Relaxed structures: P-6m2 WC(11-20) on P63/mmc Sm(0001)

6 cells of WC(11-20) on 7 of Sm(0001), with [1-10-3] along [5-4-10]; the film is strained by −2.1% and −4.5% in the plane and +1.9% along its normal. The learned potential PET-MAD placed the film on the substrate, for up to three pairs of terminations. DFT then relaxed up to 6 Å on each side of the interface, with the rest of the substrate held and the rest of the film rigid, and the same atoms of each slab alone.

The interface (48 C, 28 Sm and 48 W atoms), relaxed in r2SCAN+rVV10:
124
Lattice="-1.8157 9.4345 0 -7.2627 -6.2897 0 0 0 34.56" pbc="T T F"
Sm -7.261 -4.201 6.704
Sm -5.445 -1.056 6.704
Sm -1.814 -1.056 6.704
Sm -7.261 2.089 6.704
Sm -3.63 2.089 6.704
Sm -5.445 5.234 6.704
Sm -1.814 5.234 6.704
Sm -5.442 -3.144 9.489
Sm -7.257 0.001 9.489
Sm -3.626 0.001 9.489
Sm -9.073 3.146 9.489
Sm -5.442 3.146 9.489
Sm -1.81 3.146 9.489
Sm -3.626 6.291 9.489
Sm -3.737 -2.118 12.259
Sm -1.788 0.972 12.331
Sm -5.545 1.118 12.282
Sm -3.646 4.092 12.345
Sm -1.777 7.317 12.302
Sm -7.23 -2.063 12.409
Sm -7.318 4.159 12.738
Sm -3.838 0.128 14.839
Sm -3.696 6.425 14.821
Sm -1.834 3.048 15.298
Sm -0.579 -0.176 15.734
Sm -7.389 0.063 15.71
Sm -5.14 -2.889 15.761
Sm -4.787 3.73 15.827
C -4.76 5.833 17.463
W -2.643 -1.517 17.642
C -1.064 1.644 17.633
C -2.877 3.723 17.626
W -2.636 5.776 17.647
W -6.267 -4.691 17.733
C -4.706 -1.436 17.683
W -4.451 0.596 17.676
C -8.347 2.651 17.703
W -0.764 3.724 17.742
C -6.491 0.618 17.807
W -6.32 2.648 17.754
W -4.412 -3.068 19.058
W -6.234 -0.981 19.109
C -2.93 0.049 19.106
W -0.799 0.053 19.087
W -8.071 1.091 19.118
C -4.733 2.163 19.134
W -2.599 2.162 19.069
C -6.559 4.251 19.148
W -4.421 4.268 19.056
C -1.124 5.279 19.147
C -2.952 7.369 19.092
C -6.544 -3.107 19.161
W -6.244 -4.66 20.63
C -4.748 -1.534 20.6
W -2.616 -1.517 20.604
C -6.568 0.564 20.618
W -4.427 0.586 20.611
C -1.125 1.609 20.598
C -8.391 2.656 20.607
W -6.244 2.681 20.625
C -2.946 3.707 20.587
W -0.802 3.723 20.629
C -4.759 5.802 20.581
W -2.625 5.818 20.61
C -6.564 -3.104 22.1
W -4.43 -3.089 22.081
W -6.247 -0.993 22.086
C -2.939 0.04 22.089
W -0.806 0.054 22.084
W -8.069 1.103 22.087
C -4.751 2.137 22.094
W -2.619 2.153 22.079
C -6.564 4.235 22.098
W -4.433 4.249 22.078
C -1.124 5.281 22.095
C -2.942 7.377 22.089
W -6.252 -4.664 23.578
C -4.756 -1.533 23.578
W -2.621 -1.519 23.578
C -6.572 0.563 23.578
W -4.436 0.578 23.578
C -1.125 1.611 23.578
C -8.387 2.66 23.578
W -6.252 2.674 23.578
C -2.94 3.708 23.578
W -0.805 3.722 23.578
C -4.756 5.804 23.578
W -2.621 5.819 23.578
C -6.569 -3.103 25.048
C -2.937 0.042 25.048
C -4.753 2.138 25.048
C -6.569 4.235 25.048
C -1.122 5.283 25.048
C -2.937 7.379 25.048
W -4.435 -3.09 25.052
W -6.251 -0.994 25.052
W -0.804 0.055 25.052
W -8.067 1.103 25.052
W -2.62 2.151 25.052
W -4.436 4.248 25.052
C -4.753 -1.53 26.548
C -6.568 0.567 26.548
C -1.121 1.615 26.548
C -8.384 2.663 26.548
C -2.937 3.711 26.548
C -4.753 5.808 26.548
W -6.245 -4.655 26.555
W -2.614 -1.511 26.555
W -4.429 0.586 26.555
W -6.245 2.683 26.555
W -0.798 3.731 26.555
W -2.614 5.827 26.555
C -6.494 -3.04 27.872
C -2.862 0.105 27.872
C -4.678 2.202 27.872
C -6.494 4.298 27.872
C -1.047 5.347 27.872
C -2.862 7.443 27.872
W -4.483 -3.129 27.951
W -6.298 -1.032 27.951
W -0.851 0.016 27.951
W -8.114 1.064 27.951
W -2.667 2.113 27.951
W -4.483 4.209 27.951

The strained slab of P-6m2 WC(11-20) alone (48 C and 48 W atoms), relaxed in r2SCAN+rVV10:
96
Lattice="-1.8157 9.4345 0 -7.2627 -6.2897 0 0 0 24" pbc="T T F"
W -6.352 -4.658 6.873
W -2.721 -1.514 6.873
C -4.745 -1.434 6.908
W -4.537 0.583 6.873
C -6.561 0.662 6.907
C -1.114 1.71 6.907
W -6.352 2.679 6.873
C -8.377 2.759 6.907
W -0.905 3.728 6.873
C -2.93 3.807 6.907
W -2.721 5.824 6.873
C -4.745 5.904 6.907
C -6.62 -3.06 8.293
W -4.49 -3.046 8.282
W -6.306 -0.949 8.282
C -2.988 0.085 8.293
W -0.859 0.099 8.282
W -8.122 1.148 8.282
C -4.804 2.181 8.293
W -2.675 2.196 8.282
C -6.62 4.278 8.293
W -4.49 4.292 8.282
C -1.173 5.326 8.293
C -2.988 7.423 8.293
W -6.311 -4.625 9.778
C -4.817 -1.495 9.779
W -2.68 -1.48 9.778
C -6.633 0.601 9.778
W -4.496 0.616 9.778
C -1.186 1.649 9.778
C -8.448 2.698 9.779
W -6.311 2.713 9.778
C -3.001 3.746 9.778
W -0.864 3.761 9.778
C -4.817 5.843 9.778
W -2.68 5.858 9.778
C -6.632 -3.07 11.261
W -4.5 -3.055 11.255
W -6.315 -0.959 11.255
C -3.001 0.075 11.261
W -0.868 0.09 11.255
W -8.131 1.138 11.255
C -4.817 2.172 11.261
W -2.684 2.186 11.255
C -6.632 4.268 11.261
W -4.5 4.283 11.255
C -1.185 5.317 11.261
C -3.001 7.413 11.261
W -6.315 -4.628 12.745
C -4.819 -1.498 12.745
W -2.684 -1.484 12.745
C -6.635 0.599 12.745
W -4.499 0.613 12.745
C -1.188 1.647 12.745
C -8.45 2.695 12.745
W -6.315 2.71 12.745
C -3.003 3.743 12.745
W -0.868 3.758 12.745
C -4.819 5.84 12.745
W -2.684 5.854 12.745
C -6.632 -3.068 14.215
W -4.498 -3.055 14.219
W -6.314 -0.958 14.219
C -3 0.077 14.215
W -0.867 0.09 14.219
W -8.13 1.139 14.219
C -4.816 2.174 14.215
W -2.683 2.187 14.219
C -6.632 4.27 14.215
W -4.498 4.283 14.219
C -1.185 5.318 14.215
C -3 7.415 14.215
W -6.308 -4.62 15.722
C -4.816 -1.495 15.715
W -2.677 -1.475 15.722
C -6.631 0.602 15.715
W -4.492 0.622 15.722
C -1.184 1.65 15.715
C -8.447 2.699 15.715
W -6.308 2.718 15.722
C -3 3.747 15.715
W -0.861 3.766 15.722
C -4.816 5.843 15.715
W -2.677 5.863 15.722
C -6.557 -3.004 17.039
C -2.925 0.141 17.039
C -4.741 2.237 17.039
C -6.557 4.334 17.039
C -1.11 5.382 17.039
C -2.925 7.479 17.039
W -4.546 -3.093 17.118
W -6.361 -0.997 17.118
W -0.914 0.051 17.118
W -8.177 1.1 17.118
W -2.73 2.148 17.118
W -4.546 4.245 17.118
